Relaxed crystal structures

W3CoB3 (Cmcm), relaxed in PBE:
{"group": "Cmcm", "cell": {"a": 3.185, "b": 8.46, "c": 10.782}, "sites": [["W", "4c", 0, 0.0016, 0.25], ["W", "8f", 0, 0.2884, 0.1067], ["Co", "4a", 0, 0, 0], ["B", "4c", 0, 0.7086, 0.25], ["B", "8f", 0, 0.4144, 0.6027]]}

MoB2 (P6/mmm), relaxed in PBE:
{"group": "P6/mmm", "cell": {"a": 3.028, "c": 3.329}, "sites": [["Mo", "1a", 0, 0, 0], ["B", "2d", "1/3", "2/3", 0.5]]}

VCoB8 (P21/c), relaxed in PBE:
{"group": "P2_1/c", "cell": {"a": 5.597, "b": 5.436, "c": 5.556, "beta": 117.39}, "sites": [["V", "2a", 0, 0, 0], ["Co", "2d", 0.5, 0, 0.5], ["B", "4e", 0.0685, 0.1299, 0.4185], ["B", "4e", 0.1161, 0.6835, 0.8846], ["B", "4e", 0.3777, 0.1905, 0.1169], ["B", "4e", 0.4211, 0.6186, 0.5722]]}

TiCoB4 (Cmmm), relaxed in PBE:
{"group": "Cmmm", "cell": {"a": 7.044, "b": 8.956, "c": 3.091}, "sites": [["Ti", "4i", 0, 0.3018, 0], ["Co", "4g", 0.1806, 0, 0], ["B", "4h", 0.3807, 0, 0.5], ["B", "4j", 0, 0.0959, 0.5], ["B", "8q", 0.227, 0.1592, 0.5]]}

TaCoB3 (Cmcm), relaxed in PBE:
{"group": "Cmcm", "cell": {"a": 3.198, "b": 17.811, "c": 3.064}, "sites": [["Ta", "4c", 0, 0.4232, 0.25], ["Co", "4c", 0, 0.7052, 0.25], ["B", "4c", 0, 0.0256, 0.25], ["B", "4c", 0, 0.1296, 0.25], ["B", "4c", 0, 0.8182, 0.25]]}
